Relaxed surfaces of Lu2Ru2Sn (C2/c)

Miller indices refer to the conventional cell with roughly a = 9.9 Å, b = 5.4 Å, c = 8.0 Å, beta = 106.1°. A slab's termination, or an adsorbate's site, needn't be the most stable one. Unless it was free, the lattice is the bulk crystal's, which may come from another functional.

A (11-1) slab with N added as an adsorbate (8 Lu, 1 N, 8 Ru and 4 Sn atoms), relaxed in RPBE with the first 11 atoms held:
21
Lattice="5.7478 0 0 1.1549 8.6114 0 0 0 22.9952" pbc="T T F"
Sn 3.416 5.656 6.36
Lu 3.405 2.359 6.814
Ru 3.339 8.205 7.196
Lu 6.319 7.007 7.423
Ru 5.141 4.3 7.974
Ru 1.833 4.268 8.166
Lu 0.615 1.552 8.722
Ru 3.58 0.37 8.965
Lu 3.543 6.291 9.579
Sn 3.599 3.019 9.843
Sn 6.432 7.692 10.653
Lu 0.777 4.407 10.895
Ru 5.376 1.754 11.491
Lu 2.342 0.48 11.654
Ru 2.434 6.344 12.241
Ru 4.855 6.486 12.527
Lu 3.711 3.688 13.088
Ru 1.015 2.437 13.383
N 2.792 1.642 13.608
Lu 4.614 0.39 13.812
Sn 0.829 5.078 14.082

A (11-1) slab with N added as an adsorbate (8 Lu, 1 N, 8 Ru and 4 Sn atoms), relaxed in RPBE with the first 11 atoms held:
21
Lattice="5.7478 0 0 1.1549 8.6114 0 0 0 22.9952" pbc="T T F"
Sn 3.416 5.656 6.36
Lu 3.405 2.359 6.814
Ru 3.339 8.205 7.196
Lu 6.319 7.007 7.423
Ru 5.141 4.3 7.974
Ru 1.833 4.268 8.166
Lu 0.615 1.552 8.722
Ru 3.58 0.37 8.965
Lu 3.543 6.291 9.579
Sn 3.599 3.019 9.843
Sn 6.432 7.692 10.653
Lu 0.705 4.423 10.897
Ru 5.294 1.718 11.505
Lu 2.509 0.486 11.79
Ru 2.37 6.4 12.328
Ru 4.818 6.427 12.485
Lu 3.676 3.647 13.167
Ru 0.823 2.513 13.378
N 2.488 1.802 13.616
Lu 6.487 8.346 13.664
Sn 0.758 5.081 14.135

A (11-1) slab (8 Lu, 8 Ru and 4 Sn atoms), relaxed in RPBE with the first 11 atoms held:
20
Lattice="5.7478 0 0 1.1549 8.6114 0 0 0 22.9952" pbc="T T F"
Sn 3.416 5.656 6.36
Lu 3.405 2.359 6.814
Ru 3.339 8.205 7.196
Lu 6.319 7.007 7.423
Ru 5.141 4.3 7.974
Ru 1.833 4.268 8.166
Lu 0.615 1.552 8.722
Ru 3.58 0.37 8.965
Lu 3.543 6.291 9.579
Sn 3.599 3.019 9.843
Sn 6.432 7.692 10.653
Lu 0.742 4.42 10.916
Ru 5.294 1.731 11.533
Lu 2.51 0.548 11.771
Ru 2.45 6.445 12.329
Ru 4.886 6.415 12.522
Lu 3.711 3.706 13.072
Ru 0.942 2.51 13.299
Lu 6.617 8.358 13.685
Sn 0.865 5.058 14.131
